Relaxed structures: amorphous SiO2/HfO2 with an oxide layer of 75% Tl and 25% Sn

Each slab has the added oxide between SiO2 below and HfO2 above. Learned potentials melted, quenched and relaxed it. DFT then relaxed only its middle, for up to 12 steps.

A slab (Hf24O103Si24Sn2Tl6), relaxed in r2SCAN:
159
Lattice="10.5 0 0 0 10.5 0 0 0 29" pbc="T T F"
O 0.125 0.099 5.147
O 0.422 7.996 5.205
O 2.744 9.601 5.354
O 8.546 9.056 5.451
O 8.246 1.367 5.572
Si 1.164 9.407 5.613
O 8.871 6.288 5.715
O 7.656 3.997 5.756
Si 9.131 0.048 5.854
Si 9.46 7.758 5.935
O 4.395 0.877 6.304
O 6.388 6.367 6.291
O 4.925 8.612 6.369
Si 7.702 5.45 6.49
Si 3.871 9.848 6.539
Si 7.792 2.586 6.561
O 3.899 6.18 7.012
O 3.931 3.467 7.115
Si 5.206 7.167 7.052
O 6.352 2.299 7.215
O 1.158 9.436 7.225
Si 4.771 2.083 7.347
O 9.299 10.493 7.484
O 9.624 7.905 7.57
O 8.867 2.793 7.773
Si 3.706 4.853 7.947
Si 10.282 9.322 8.031
O 7.91 5.144 8.096
O 3.472 9.816 8.127
O 2.251 5.004 8.646
O 5.641 7.363 8.617
O 4.45 1.598 8.86
Si 8.786 3.986 8.883
O 4.871 4.966 9.13
O 10.232 4.631 9.214
Tl 7.036 9.652 9.28
Si 3.941 0.144 9.434
O 10.487 9.214 9.596
Si 1.24 4.534 9.822
Si 5.46 6.321 9.83
O 1.495 2.969 10.187
O 2.587 0.321 10.318
O 8.131 3.506 10.342
O 5.027 9.899 10.262
O 6.914 6.332 10.566
O 10.26 1.038 10.726
O 4.417 6.851 10.951
Si 10.261 9.947 10.995
O 1.46 5.351 11.191
Si 0.666 2.23 11.358
O 8.796 9.558 11.521
Si 2.272 0.096 11.869
O 10.117 3.239 12.014
Si 8.569 3.644 11.952
O 1.002 9.568 11.989
Si 7.309 6.282 12.148
O 8.489 5.225 12.316
O 1.689 1.522 12.415
O 6.274 9.638 12.403
Si 4.502 6.606 12.55
Si 1.697 5.375 12.829
Si 7.807 9.268 12.767
O 3.548 10.261 12.758
O 5.916 5.844 12.88
O 7.829 7.635 12.855
O 3.318 5.684 13.043
O 7.824 2.926 13.227
Si 4.909 9.549 13.272
O 4.502 7.98 13.407
O 0.848 6.537 13.491
O 1.608 3.924 13.559
O 8.252 10.135 14.023
Tl 3.946 2.38 14.19
O 5.192 10.3 14.667
Si 8.185 3.128 14.889
O 9.794 2.92 15.03
Tl 0.272 0.123 15.24
Tl 9.178 6.67 15.19
Tl 2.029 7.562 15.173
Sn 1.094 3.6 15.494
O 7.661 4.536 15.475
Sn 6.95 10.407 15.581
O 7.495 1.858 15.744
Tl 5.213 5.306 15.74
O 2.125 1.909 15.826
O 2.09 5.231 16.009
O 7.425 8.576 16.046
O 6.216 0.169 17.483
O 0.932 3.476 17.601
O 1.006 10.337 17.693
O 6.253 3.466 17.79
O 6.306 6.74 17.752
O 1.047 7.042 17.812
O 3.497 10.411 17.825
O 8.714 10.449 17.81
O 3.473 3.449 17.873
O 8.774 3.418 17.9
O 8.806 6.829 17.873
O 3.545 6.968 17.852
Hf 2.285 1.652 17.98
Hf 7.56 8.497 18.041
Hf 7.509 1.76 18.137
Hf 2.259 5.249 18.078
Hf 7.512 5.096 18.227
Hf 2.251 8.699 18.252
Hf 4.883 3.425 19.334
Hf 10.189 3.42 19.324
Hf 4.938 6.895 19.32
Hf 10.138 10.432 19.29
Hf 4.916 10.467 19.266
O 0.833 1.687 19.424
Hf 10.203 6.938 19.36
O 6.04 8.723 19.357
O 0.823 5.159 19.526
O 6.087 1.653 19.567
O 3.552 1.662 19.729
O 6.091 5.148 19.67
O 0.837 8.726 19.674
O 8.824 8.66 19.742
O 8.811 1.667 19.779
O 3.57 5.204 19.761
O 8.809 5.164 19.815
O 3.566 8.692 19.802
O 4.708 6.925 21.448
O 4.708 10.426 21.446
O 4.708 3.433 21.451
O 9.96 3.429 21.459
O 9.961 6.924 21.458
O 9.96 10.427 21.458
O 2.179 3.429 21.639
O 7.434 3.428 21.648
O 2.178 6.923 21.645
O 2.181 10.426 21.644
O 7.433 10.427 21.648
O 7.432 6.927 21.651
Hf 3.297 1.678 21.926
Hf 8.55 1.677 21.939
Hf 3.299 5.177 21.931
Hf 8.55 5.179 21.942
Hf 3.296 8.675 21.928
Hf 8.548 8.677 21.94
Hf 0.716 3.426 23.04
Hf 5.962 3.427 23.036
Hf 0.714 6.924 23.043
Hf 5.958 6.926 23.037
Hf 0.716 10.425 23.039
Hf 5.959 10.426 23.033
O 4.666 1.678 23.4
O 9.92 1.677 23.413
O 4.664 5.185 23.41
O 9.918 5.182 23.419
O 4.665 8.678 23.401
O 9.921 8.678 23.412
O 1.863 1.679 23.456
O 7.107 1.677 23.46
O 1.863 5.172 23.462
O 7.106 5.175 23.464
O 1.864 8.673 23.461
O 7.107 8.677 23.464

A slab (Hf24O103Si24Sn2Tl6), relaxed in r2SCAN:
159
Lattice="10.5 0 0 0 10.5 0 0 0 29" pbc="T T F"
O 7.008 1.477 5.28
O 7.602 4.289 5.314
O 7.91 9.407 5.366
O 3.692 1.853 5.481
O 8.846 6.849 5.539
O 3.615 4.779 5.581
O 2.352 7.379 5.656
O 5.194 10.15 5.685
O 0.074 8.82 5.889
Si 6.789 10.482 5.925
O 2.514 9.981 5.983
Si 7.038 2.917 6.05
Si 9.007 8.393 6.092
Si 3.836 0.393 6.235
Si 3.943 3.288 6.235
Si 7.943 5.652 6.186
Si 2.973 6.073 6.404
Si 1.629 8.667 6.377
O 6.534 6.389 6.498
O 5.534 3.272 6.591
O 8.116 2.613 7.216
O 1.665 5.462 7.155
O 4.109 6.675 7.41
O 2.869 3.189 7.465
O 8.678 5.124 7.55
O 6.96 10.434 7.546
O 8.649 8.45 7.69
O 3.984 0.674 7.84
O 0.127 3.354 7.769
Si 5.672 6.67 7.829
Si 1.584 4.051 7.933
O 1.655 8.47 8.003
Si 9.042 3.619 8.064
O 6.181 8.06 8.525
Si 7.398 9.168 8.466
O 5.913 5.393 8.797
Si 3.811 0.458 9.415
Si 1.423 9.003 9.493
O 8.882 3.418 9.635
O 1.64 4.333 9.559
O 0.02 9.767 9.645
O 2.697 9.902 9.822
O 3.262 1.863 9.949
O 7.908 9.673 9.896
O 5.162 0.067 10.229
O 4.425 4.101 10.421
Si 5.606 5.185 10.383
O 6.976 1.857 10.521
O 1.423 7.866 10.618
Si 9.299 10.062 10.657
Si 8.445 2.435 10.821
O 9.426 1.158 10.955
Si 3.796 2.807 11.111
O 6.82 4.442 11.087
Si 1.737 4.6 11.149
O 5.362 6.532 11.228
Si 5.968 0.92 11.36
O 2.694 5.865 11.443
O 2.487 3.325 11.91
Si 2.285 7.358 11.885
O 4.833 1.95 12.043
O 0.387 4.801 11.987
O 9.264 9.271 12.054
O 8.6 3.24 12.238
O 8.464 6.048 12.162
O 3.646 8.151 12.278
Si 7.711 4.641 12.406
O 6.697 0.151 12.549
Si 4.965 7.186 12.686
Sn 10.118 6.279 13.165
O 1.281 7.346 13.169
O 6.204 8.074 13.23
Hf 7.849 9.119 13.454
Tl 0.061 2.628 13.718
O 6.904 4.537 13.775
O 4.433 6.227 13.849
O 9.109 7.701 14.376
Tl 4.914 0.793 14.622
Tl 3.501 4.286 14.719
O 9.685 5.053 14.708
O 8.022 10.296 15.046
Tl 3.048 7.835 15.302
O 8.37 2.391 15.417
Sn 7.282 4.037 15.648
O 5.533 3.077 15.719
Hf 9.366 6.574 16.088
Si 8.099 0.962 16.167
O 0.912 6.686 16.28
O 7.356 5.897 16.381
Tl 1.038 10.055 16.652
O 6.676 0.933 16.988
Tl 0.84 3.117 17.013
O 9.273 0.761 17.26
Hf 5.379 2.681 17.738
O 4.915 4.8 17.733
O 9.821 5.164 17.667
O 4.667 8.023 17.734
O 9.61 7.967 17.655
O 3.276 2.97 17.833
O 7.086 8.25 17.876
O 4.424 0.817 17.986
O 7.366 3.613 17.991
Hf 6.046 6.443 18.044
Hf 0.788 6.865 18.276
Hf 5.942 9.878 18.277
O 1.878 8.55 18.512
O 1.091 0.93 18.691
O 2.423 6.088 19.083
Hf 8.74 4.587 19.242
Hf 9.499 0.876 19.266
O 7.634 10.198 19.334
Hf 2.884 1.481 19.353
Hf 3.551 4.452 19.373
O 7.525 6.257 19.381
Hf 3.532 7.939 19.393
Hf 8.546 8.202 19.365
O 9.718 2.845 19.742
O 4.94 2.871 19.81
O 4.849 6.336 19.826
O 10.034 6.434 19.857
O 4.737 9.601 19.867
O 10.066 9.591 19.892
O 2.143 3.131 19.979
O 3.601 1.072 21.489
O 8.851 1.055 21.488
O 3.602 4.566 21.482
O 8.851 4.556 21.483
O 3.601 8.075 21.485
O 8.851 8.059 21.486
O 0.881 1.065 21.684
O 6.131 1.063 21.681
O 0.88 4.563 21.684
O 6.13 4.563 21.678
O 0.879 8.068 21.686
O 6.13 8.066 21.68
Hf 5.015 2.814 21.967
Hf 10.266 2.813 21.97
Hf 5.019 6.315 21.964
Hf 10.268 6.312 21.969
Hf 5.014 9.816 21.971
Hf 10.264 9.815 21.973
Hf 2.351 1.068 23.076
Hf 7.6 1.058 23.073
Hf 2.356 4.566 23.07
Hf 7.603 4.558 23.068
Hf 2.353 8.069 23.072
Hf 7.602 8.059 23.071
O 3.649 2.821 23.444
O 8.896 2.807 23.441
O 3.652 6.318 23.436
O 8.9 6.303 23.441
O 3.647 9.82 23.446
O 8.896 9.804 23.447
O 1.206 2.818 23.5
O 6.454 2.812 23.495
O 1.211 6.317 23.495
O 6.458 6.312 23.492
O 1.204 9.82 23.502
O 6.453 9.811 23.499

A slab (Hf24O103Si24Sn2Tl6), relaxed in r2SCAN:
159
Lattice="10.5 0 0 0 10.5 0 0 0 29" pbc="T T F"
O 0.666 5.363 5.117
O 9.705 2.914 5.199
O 2.442 7.147 5.487
O 10.183 0.298 5.626
O 4.953 0.424 5.558
O 7.594 1.298 5.637
O 0.193 8.203 5.724
O 2.316 9.972 5.724
Si 10.303 4.247 5.933
Si 0.956 6.766 5.941
Si 9.18 1.547 5.976
O 4.221 5.457 5.966
O 5.508 2.968 6.093
Si 6.073 1.426 6.24
O 6.653 5.391 6.231
O 4.506 8.368 6.186
Si 0.749 9.684 6.189
Si 3.874 9.891 6.261
O 9.153 5.271 6.392
Si 3.725 6.947 6.423
Si 5.353 4.503 6.61
Si 7.882 5.614 7.236
O 0.578 3.699 7.254
O 0.909 6.389 7.54
O 9.308 1.839 7.574
O 6.154 0.969 7.806
O 0.769 9.697 7.823
O 3.804 10.355 7.825
O 7.91 7.113 7.887
O 3.369 6.848 8.019
O 5.13 4.514 8.231
Si 10.492 2.656 8.35
O 7.689 4.542 8.457
O 1.204 1.643 8.728
Si 2.011 6.292 8.726
Si 4.909 0.551 8.775
Si 0.998 0.081 9.14
Si 6.323 4.766 9.309
O 4.356 1.933 9.423
O 2.245 4.822 9.444
Si 7.766 7.224 9.57
O 9.891 3.346 9.667
O 6.415 6.28 9.882
O 1.527 7.238 9.947
O 5.283 10.063 9.985
O 10.172 0.042 10.075
O 9.075 6.359 10.088
O 2.213 10.059 10.085
O 6.141 3.697 10.499
O 7.723 8.527 10.495
Si 4.929 2.649 10.751
Si 2.424 4.388 11.013
Si 10.05 3.341 11.268
O 3.698 3.482 11.377
O 1.123 3.605 11.575
Si 1.591 7.02 11.551
Si 5.262 10.393 11.58
Si 10.043 0.35 11.661
O 5.555 1.505 11.709
Si 9.207 6.146 11.682
Si 2.295 9.886 11.701
O 9.604 1.912 11.881
O 9.148 4.521 11.943
O 2.588 5.772 11.857
O 0.16 6.657 12.184
O 2.143 8.358 12.218
O 3.756 10.307 12.194
O 1.047 0.223 12.327
O 6.275 9.435 12.33
O 9.024 9.825 12.3
O 8.086 7.011 12.449
Si 7.79 8.714 12.362
Tl 5.229 6.542 13.297
Tl 7.299 2.833 13.569
O 7.787 8.734 14.103
O 6.537 4.906 14.598
Tl 1.436 3.294 14.877
O 9.363 3.303 14.931
O 5.158 10.111 15.336
Tl 8.909 5.729 15.486
Tl 0.212 8.765 15.553
O 3.685 5.14 15.759
Hf 7.089 9.06 15.883
O 5.705 7.442 15.963
O 7.474 0.869 16.153
O 0.344 1.213 16.31
Hf 5.641 5.051 16.301
O 2.553 7.603 16.285
Sn 9.054 2.131 16.437
Sn 4.188 8.667 16.552
Hf 5.489 1.039 16.819
O 5.377 3.079 17.011
Hf 2.604 5.811 17.293
O 8.372 8.592 17.299
O 7.313 5.408 17.354
O 3.564 10.455 17.396
O 1.188 4.466 17.565
O 5.978 9.738 17.647
Hf 1.587 0.736 17.799
O 1.03 9.329 17.884
O 8.628 3.215 17.979
O 2.816 2.334 18.299
O 4.42 5.261 18.253
O 4.462 7.99 18.576
O 5.298 1.326 18.937
O 0.451 1.593 19.126
Hf 4.557 3.208 19.09
Hf 8.123 4.914 19.114
O 9.29 6.57 19.087
O 2.235 6.677 19.137
Hf 8.192 8.167 19.291
Hf 1.142 3.447 19.359
Hf 4.761 9.911 19.356
Hf 1.21 8.289 19.542
Tl 8.375 1.212 19.555
O 6.721 6.67 19.686
Hf 4.829 6.488 19.821
O 6.25 4.133 19.948
O 9.841 9.116 20.031
O 2.808 9.503 20.033
O 2.979 4.116 20.089
O 9.896 4.151 20.052
O 6.487 9.343 20.107
O 1.145 2.734 21.675
O 4.648 2.732 21.67
O 8.147 2.736 21.669
O 1.154 7.985 21.657
O 4.648 7.983 21.668
O 8.147 7.985 21.66
O 1.152 0.014 21.854
O 4.653 0.01 21.866
O 8.149 0.013 21.861
O 1.153 5.259 21.859
O 4.651 5.259 21.86
O 8.151 5.263 21.858
Hf 6.401 4.146 22.149
Hf 2.9 9.396 22.145
Hf 9.901 9.4 22.139
Hf 2.902 4.144 22.153
Hf 9.9 4.148 22.154
Hf 6.401 9.397 22.151
Hf 1.154 6.736 23.243
Hf 8.152 6.735 23.246
Hf 1.15 1.479 23.255
Hf 4.652 1.482 23.255
Hf 8.151 1.484 23.253
Hf 4.652 6.73 23.25
O 2.9 2.776 23.629
O 6.399 2.777 23.624
O 9.894 2.78 23.631
O 2.895 8.028 23.62
O 6.404 8.025 23.623
O 9.902 8.031 23.61
O 2.897 0.334 23.674
O 6.404 0.334 23.681
O 9.903 0.336 23.671
O 2.903 5.586 23.675
O 6.402 5.584 23.674
O 9.903 5.591 23.673

A slab (Hf24O103Si24Sn2Tl6), relaxed in r2SCAN:
159
Lattice="10.5 0 0 0 10.5 0 0 0 30" pbc="T T F"
O 6.724 8.22 5.446
O 9.567 7.525 5.468
O 1.742 6.793 5.923
O 4.538 7.1 5.967
Si 8.147 7.855 6.236
Si 0.199 6.823 6.446
Si 5.357 8.448 6.385
O 7.968 3.675 6.616
O 10.166 5.298 6.695
Si 3.17 6.574 6.696
O 4.016 9.436 6.727
O 6.979 1.038 6.908
O 5.403 3.307 6.896
O 3.407 5.007 6.947
O 8.493 9.266 7.018
O 7.877 6.436 7.08
Si 6.842 2.643 7.244
Si 8.683 5.002 7.302
O 6.141 8.973 7.742
Si 7.304 10.127 7.729
O 0.11 7.643 7.848
Si 4.506 4.257 7.863
O 3.148 7.397 8.1
Si 3.329 9.028 8.175
O 1.824 9.548 8.425
O 5.345 5.358 8.776
O 6.963 2.756 8.854
O 3.683 3.305 8.874
O 8.854 4.557 8.875
Si 0.592 8.653 9.012
O 7.638 0.006 9.256
O 9.391 1.949 9.501
O 4.172 9.455 9.491
O 10.077 9.801 9.495
Si 8.349 3.185 9.589
Si 9.011 0.382 9.998
O 2.073 5.307 10.225
Si 3.128 4.039 10.289
O 1.073 7.778 10.284
Si 5.522 5.75 10.381
O 9.918 5.814 10.716
O 4.8 7.156 10.692
Si 0.973 6.293 10.943
Si 4.683 8.766 10.854
O 2.245 2.917 11.03
O 4.511 4.601 11.042
O 7.097 5.896 10.958
O 8.119 3.305 11.172
O 6.166 9.265 11.214
O 8.594 0.08 11.55
Si 8.622 6.1 11.681
O 3.52 9.14 11.914
O 1.555 0.66 12.095
Si 7.149 10.079 12.217
Si 1.47 2.272 12.287
O 8.942 7.499 12.426
O 6.374 0.987 12.501
O 10.419 2.809 12.531
Si 8.872 3.395 12.601
O 1.177 6.437 12.563
Si 2.504 10.012 12.813
O 8.806 4.995 12.903
O 2.399 2.686 13.57
O 7.259 9.285 13.597
O 7.863 2.78 13.707
Sn 0.016 7.753 13.727
O 1.539 9.078 13.664
O 3.523 0.338 13.799
Si 6.58 1.762 13.895
O 5.105 2.491 14.143
Tl 6.067 5.553 14.276
Si 3.569 1.85 14.412
Tl 2.537 5.585 14.588
O 9.559 8.84 15.116
O 6.97 0.893 15.183
O 0.697 6.848 15.408
Hf 7.54 9.472 15.608
Tl 0.709 0.837 15.788
O 3.22 1.896 15.927
O 6.745 7.633 15.872
Tl 4 8.596 16.181
O 6.288 5.232 16.758
Tl 5.407 2.317 16.94
Si 7.184 6.577 17.033
Hf 10.402 7.971 17.025
O 8.805 6.615 17.095
Tl 9.145 3.93 17.186
O 8.887 9.584 17.24
O 6.043 9.87 17.169
O 1.51 9.379 17.274
O 0.822 6.585 18.449
O 6.677 6.837 18.573
O 3.828 3.701 18.704
O 0.618 3.758 18.669
O 0.352 1.068 18.751
O 7.421 1.279 18.831
O 3.81 6.259 18.754
O 3.834 0.643 18.896
O 7.346 4.074 18.928
Hf 9.056 0.024 19.037
Hf 5.558 4.92 18.991
Sn 1.945 10.303 19.043
Hf 2.162 4.853 19.118
Hf 5.829 10.351 19.09
O 10.277 8.907 19.284
O 7.598 9.343 19.816
O 2.228 8.65 20.138
O 5.225 8.714 20.085
Hf 3.869 2.283 20.342
Hf 0.404 7.358 20.265
Hf 0.346 2.516 20.351
Hf 7.445 2.656 20.392
Hf 3.807 7.418 20.371
Hf 7.225 7.514 20.383
O 5.523 3.531 20.543
O 2.181 3.508 20.663
O 9.202 3.527 20.693
O 9.038 6.66 20.711
O 2.061 0.957 20.784
O 5.591 1.026 20.824
O 9.179 0.977 20.846
O 2.062 6.136 20.809
O 5.605 6.188 20.799
O 0.343 2.14 22.483
O 3.854 2.142 22.48
O 7.348 2.147 22.48
O 0.351 7.39 22.475
O 3.846 7.392 22.478
O 7.347 7.395 22.475
O 0.349 4.861 22.671
O 3.848 4.863 22.668
O 7.348 4.868 22.675
O 0.346 10.113 22.672
O 3.847 10.114 22.677
O 7.347 10.118 22.671
Hf 2.097 0.727 22.963
Hf 5.597 0.733 22.965
Hf 9.097 0.733 22.964
Hf 2.098 5.979 22.958
Hf 5.597 5.981 22.958
Hf 9.099 5.979 22.958
Hf 0.347 3.394 24.066
Hf 3.848 3.395 24.062
Hf 7.347 3.395 24.067
Hf 0.346 8.64 24.061
Hf 3.846 8.642 24.064
Hf 7.346 8.645 24.06
O 2.099 2.098 24.433
O 5.601 2.1 24.44
O 9.095 2.099 24.441
O 2.097 7.346 24.433
O 5.596 7.349 24.432
O 9.099 7.349 24.429
O 2.098 4.54 24.488
O 5.595 4.543 24.487
O 9.098 4.542 24.489
O 2.094 9.789 24.491
O 5.597 9.791 24.49
O 9.095 9.79 24.488

A slab (Hf24O103Si24Sn2Tl6), relaxed in r2SCAN:
159
Lattice="10.5 0 0 0 10.5 0 0 0 29" pbc="T T F"
O 8.241 4.316 5.094
O 5.349 4.508 5.226
O 0.232 5.026 5.213
O 10.277 2.437 5.615
O 2.716 5.594 5.627
O 0.695 7.567 5.683
Si 9.689 3.949 5.799
Si 6.854 4.629 5.908
O 0.072 10.287 5.862
Si 1.188 6.043 6.03
O 2.595 9.152 6.042
O 8.18 1.117 6.055
Si 3.985 4.705 6.152
O 5.634 1.477 6.275
Si 0.996 9.025 6.35
Si 9.772 1.103 6.413
O 3.477 3.138 6.39
O 6.851 6.189 6.418
O 5.046 8.304 6.855
Si 7.044 1.832 6.97
Si 4.295 1.884 7.087
O 6.988 3.467 7.06
Si 3.743 9.258 7.191
O 3.729 0.395 7.405
O 9.613 4.097 7.426
O 4.532 5.652 7.402
Si 5.669 6.847 7.357
O 0.929 5.877 7.641
O 0.747 9.041 7.96
O 9.845 1.242 8.065
O 7.288 1.22 8.466
O 4.702 2.615 8.472
Si 10.188 5.199 8.465
O 3.22 8.6 8.584
O 8.946 6.193 8.749
O 6.398 7.083 8.782
Si 8.729 1.404 9.242
Si 1.7 8.788 9.266
Si 7.774 6.884 9.581
O 0.448 4.62 9.735
O 8.112 8.388 9.992
Si 4.669 2.061 10.068
O 9.09 0.219 10.23
O 5.417 0.613 10.167
O 8.716 2.733 10.171
O 1.054 7.626 10.176
Tl 3.51 5.903 10.265
O 2.071 9.954 10.321
O 3.225 1.923 10.788
O 7.388 5.989 10.854
O 5.338 3.234 10.965
Si 8.695 9.437 11.073
Si 0.594 4.648 11.354
Sn 5.615 9.701 11.501
O 5.504 7.739 11.573
O 1.412 3.349 11.733
O 10.007 8.852 11.738
Si 8.817 3.076 11.794
O 1.34 5.984 11.844
O 9.619 4.493 11.93
Si 0.64 7.574 11.927
Si 2.377 9.885 11.92
Si 6.472 6.526 12.082
O 7.47 9.832 12.101
Si 2.369 2.158 12.182
O 7.41 3.573 12.386
Si 5.836 3.739 12.434
O 3.931 10.03 12.386
O 1.611 0.716 12.457
O 5.44 5.338 12.49
O 1.866 8.489 12.563
O 9.351 1.926 12.721
O 10.21 7.01 13.221
O 7.48 6.926 13.256
O 3.009 2.518 13.575
O 5.428 3.06 13.809
Tl 10.117 0.373 14.138
Si 8.894 6.683 14.052
O 8.914 5.205 14.799
Tl 7.779 2.707 15.116
Hf 3.99 3.042 15.277
Tl 3.406 6.39 15.406
O 8.772 7.617 15.389
O 2.294 4.144 15.779
O 5.091 4.476 16.198
O 4.623 1.492 16.305
Tl 0.636 8.759 16.311
O 0.088 2.111 16.368
Sn 0.545 4.027 16.674
Hf 8.612 6.033 16.698
Tl 5.849 8.68 17.083
O 0.287 5.968 17.154
O 8.915 4.139 17.534
O 6.84 6.282 17.595
O 2.035 0.177 17.831
O 4.141 6.591 17.875
O 9.04 7.333 18.146
O 9.661 10.247 18.085
Hf 0.414 1.289 18.224
Hf 5.274 1.664 18.154
Hf 5.337 4.929 18.179
O 6.813 0.453 18.339
O 3.844 3.322 18.291
O 6.553 3.139 18.415
O 0.862 3.353 18.517
Hf 0.215 6.836 19.19
O 1.683 8.222 19.232
Hf 8.266 3.658 19.417
O 6.876 8.664 19.548
Hf 8.26 10.206 19.468
O 1.727 5.521 19.598
Hf 3.269 6.939 19.596
Hf 2.753 10.296 19.643
Hf 2.478 3.552 19.674
Hf 7.73 6.959 19.676
O 9.146 1.732 19.829
O 6.861 5.128 19.824
O 4.28 1.155 19.85
O 1.616 1.514 19.981
O 9.467 5.327 20.049
O 4.198 5.106 20.087
O 4.1 8.721 20.084
O 9.491 8.409 20.177
O 2.995 3.373 21.718
O 8.244 3.367 21.718
O 2.994 6.868 21.717
O 8.243 6.87 21.717
O 2.993 10.367 21.716
O 8.243 10.369 21.719
O 0.274 3.368 21.914
O 5.523 3.368 21.916
O 0.272 6.864 21.914
O 5.522 6.87 21.913
O 0.27 10.367 21.914
O 5.523 10.369 21.914
Hf 4.411 1.618 22.198
Hf 9.659 1.618 22.2
Hf 4.409 5.119 22.201
Hf 9.659 5.115 22.201
Hf 4.409 8.619 22.2
Hf 9.658 8.615 22.2
Hf 1.747 3.367 23.304
Hf 6.996 3.368 23.305
Hf 1.746 6.865 23.304
Hf 6.995 6.868 23.303
Hf 1.745 10.366 23.301
Hf 6.997 10.368 23.305
O 0.602 1.618 23.727
O 3.043 1.619 23.669
O 5.851 1.617 23.729
O 8.293 1.621 23.676
O 0.6 5.116 23.73
O 3.042 5.121 23.676
O 5.849 5.12 23.728
O 8.29 5.119 23.672
O 0.602 8.616 23.724
O 3.043 8.618 23.674
O 5.852 8.62 23.727
O 8.294 8.618 23.676

A slab (Hf24O103Si24Sn2Tl6), relaxed in r2SCAN:
159
Lattice="10.5 0 0 0 10.5 0 0 0 29" pbc="T T F"
O 6.974 1.133 5.159
O 4.211 0.313 5.34
O 9.504 0.503 5.349
O 8.792 3.213 5.349
O 1.548 0.157 5.383
Si 8.408 1.641 5.748
O 10.424 8.464 5.877
Si 5.689 0.572 6.01
O 9.564 5.928 5.997
Si 0.152 10.073 6.043
Si 2.854 0.858 6.056
O 3.076 2.492 6.13
Si 8.686 4.574 6.294
O 7.142 5.053 6.276
O 6.045 9.573 6.504
Si 9.586 7.378 6.774
O 4.683 4.481 6.893
O 8.088 7.968 6.874
O 5.433 1.809 7.046
Si 4.251 2.934 7.192
Si 5.97 5.375 7.34
O 8.391 1.663 7.383
O 5.741 6.997 7.419
Si 6.633 8.383 7.417
O 2.651 0.529 7.666
O 0.504 2.255 7.721
O 0.215 10.229 7.678
O 9.149 4.119 7.788
Si 9.465 2.589 8.185
Si 1.196 0.878 8.3
O 10.138 7.206 8.308
O 3.826 2.789 8.732
O 6.43 4.784 8.775
O 6.766 9.087 8.859
Si 0.569 7.212 9.629
O 9.346 2.197 9.735
O 1.591 5.956 9.792
O 1.519 8.519 9.79
O 3.986 9.646 9.826
O 1.575 0.603 9.863
Si 5.63 9.488 10.094
Si 3.896 3.147 10.319
Si 6.464 4.791 10.356
Si 2.417 9.755 10.356
O 6.195 0.357 10.746
O 2.409 3.627 10.705
O 7.692 3.864 10.771
O 4.986 4.281 10.772
O 10.406 4.293 10.794
O 9.938 6.975 10.767
Si 9.184 3.294 10.907
O 6.832 6.223 10.937
Si 1.406 4.887 11.016
O 4.227 1.907 11.307
O 5.598 8.376 11.297
Si 6.739 7.464 11.943
Si 5.485 1.105 12.034
O 8.119 8.316 12.007
O 2.318 9.801 11.993
Si 9.516 7.504 12.219
O 9.174 2.674 12.387
O 1.639 5.358 12.513
O 0.278 8.364 12.637
O 6.541 2.19 12.667
Si 1.163 9.596 13.146
O 4.968 0.147 13.169
Tl 2.011 2.487 13.22
O 0.339 0.481 13.347
Si 7.862 2.812 13.344
O 9.154 6.343 13.321
O 6.559 6.816 13.451
O 7.489 4.356 13.757
Si 7.785 5.921 14.138
Tl 2.963 6.519 14.086
O 1.786 9.077 14.586
O 8.384 2.107 14.678
O 9.382 9.104 14.807
Tl 3.762 0.264 15.119
Sn 9.695 0.634 15.085
Tl 10.441 4.226 15.348
Tl 6.738 9.066 15.436
O 7.914 6.109 15.723
Tl 5.377 3.567 15.763
Sn 0.251 8.304 15.938
O 0.789 1.389 15.986
O 1.051 6.525 15.977
O 8.243 0.285 16.397
O 0.188 9.65 17.409
O 9.826 4.87 17.7
O 6.101 4.959 17.685
O 9.678 7.429 17.69
O 6.13 2.267 17.824
O 2.828 4.978 17.763
O 6.218 7.457 17.821
O 2.857 2.229 17.855
Hf 7.975 6.148 17.909
O 2.817 7.475 17.941
O 2.846 10.238 17.853
O 6.082 10.225 17.881
Hf 1.12 0.976 17.989
O 9.677 1.962 18.049
Hf 7.797 1.007 18.125
Hf 1.097 6.116 18.091
Hf 4.481 6.209 18.278
Hf 4.459 0.881 18.363
Hf 9.756 3.53 19.332
Hf 9.861 8.797 19.29
O 8.161 9.943 19.338
Hf 2.743 3.59 19.36
Hf 6.242 3.643 19.378
O 7.987 4.737 19.392
Hf 6.297 8.794 19.353
Hf 2.708 8.895 19.39
O 1.013 4.712 19.564
O 4.5 4.768 19.687
O 0.96 7.426 19.736
O 8.019 7.423 19.714
O 0.974 10.038 19.661
O 1.062 2.231 19.758
O 7.895 2.271 19.842
O 4.57 7.463 19.843
O 4.485 9.963 19.779
O 4.516 2.234 19.864
O 2.752 3.359 21.483
O 6.263 3.356 21.485
O 9.76 3.358 21.486
O 2.756 8.606 21.478
O 6.264 8.606 21.48
O 9.759 8.607 21.479
O 2.754 0.829 21.677
O 6.26 0.829 21.675
O 9.757 0.83 21.68
O 2.758 6.078 21.678
O 6.256 6.077 21.674
O 9.755 6.077 21.678
Hf 1.006 1.945 21.969
Hf 4.507 1.943 21.962
Hf 8.008 1.947 21.967
Hf 1.006 7.192 21.96
Hf 4.508 7.193 21.963
Hf 8.007 7.195 21.961
Hf 2.755 4.607 23.069
Hf 6.257 4.609 23.069
Hf 9.756 4.607 23.072
Hf 2.756 9.854 23.064
Hf 6.259 9.858 23.065
Hf 9.757 9.855 23.066
O 1.008 3.311 23.445
O 4.504 3.312 23.433
O 8.012 3.312 23.444
O 1.009 8.558 23.435
O 4.508 8.561 23.433
O 8.01 8.561 23.436
O 1.006 0.5 23.495
O 4.508 0.502 23.487
O 8.006 0.504 23.494
O 1.005 5.754 23.492
O 4.508 5.754 23.495
O 8.003 5.756 23.492
